Relaxed crystal structures

Sr2FeSbO6 (I4/m), relaxed in r2SCAN+U:
{"group": "I4/m", "cell": {"a": 5.581, "c": 8.006}, "sites": [["Sr", "4d", 0, 0.5, 0.25], ["Fe", "2a", 0, 0, 0], ["Sb", "2b", 0, 0, 0.5], ["O", "4e", 0, 0, 0.2525], ["O", "8h", 0.2893, 0.2148, 0]]}

La2FeRhO6 (R-3), relaxed in r2SCAN+U:
{"group": "R-3", "cell": {"a": 5.652, "c": 13.289}, "sites": [["La", "6c", 0, 0, 0.2509], ["Fe", "3a", 0, 0, 0], ["Rh", "3b", 0, 0, 0.5], ["O", "18f", 0.0874, 0.3285, 0.0832]]}

Sr2BiFeO6 (I4/m), relaxed in r2SCAN+U:
{"group": "I4/m", "cell": {"a": 5.676, "c": 8.215}, "sites": [["Sr", "4d", 0, 0.5, 0.25], ["Fe", "2a", 0, 0, 0], ["Bi", "2b", 0, 0, 0.5], ["O", "4e", 0, 0, 0.245], ["O", "8h", 0.2961, 0.1925, 0]]}

KFeBO4 (C2), relaxed in r2SCAN+U:
{"group": "C2", "cell": {"a": 5.112, "b": 8.736, "c": 9.133, "beta": 89.23}, "sites": [["K", "2a", 0, 0.295, 0], ["K", "2b", 0, 0.2979, 0.5], ["Fe", "4c", 0.9716, -0.0462, 0.2456], ["B", "4c", 0.9804, 0.6072, 0.298], ["O", "4c", 0.8859, -0.003, 0.0475], ["O", "4c", 0.8742, 0.7497, 0.2799], ["O", "4c", 0.7358, 0.0865, 0.3405], ["O", "4c", 0.3281, -0.0207, 0.2762]]}

Ba2FeAuO6 (Fm-3m), relaxed in r2SCAN+U:
{"group": "Fm-3m", "cell": {"a": 8.077}, "sites": [["Ba", "8c", 0.25, 0.25, 0.25], ["Fe", "4a", 0, 0, 0], ["Au", "4b", 0.5, 0.5, 0.5], ["O", "24e", 0.248, 0, 0]]}

Ba2AgFeO6 (Fm-3m), relaxed in r2SCAN+U:
{"group": "Fm-3m", "cell": {"a": 8.082}, "sites": [["Ba", "8c", 0.25, 0.25, 0.25], ["Fe", "4a", 0, 0, 0], ["Ag", "4b", 0.5, 0.5, 0.5], ["O", "24e", 0.2395, 0, 0]]}

Sr2AgFeO6 (I4/m), relaxed in r2SCAN+U:
{"group": "I4/m", "cell": {"a": 5.475, "c": 8.147}, "sites": [["Ag", "2a", 0, 0, 0], ["Sr", "4d", 0, 0.5, 0.25], ["Fe", "2b", 0, 0, 0.5], ["O", "4e", 0, 0, 0.2625], ["O", "8h", 0.2117, 0.3113, 0]]}

Ca2AgFeO6 (P21/c), relaxed in r2SCAN+U:
{"group": "P2_1/n", "cell": {"a": 5.398, "b": 5.538, "c": 7.669, "beta": 90.02}, "sites": [["Ca", "4e", 0.9862, 0.0563, 0.2503], ["Fe", "2b", 0.5, 0, 0], ["Ag", "2c", 0, 0.5, 0], ["O", "4e", 0.0918, 0.473, 0.2579], ["O", "4e", 0.695, 0.2879, 0.0492], ["O", "4e", 0.2097, 0.1976, 0.9532]]}
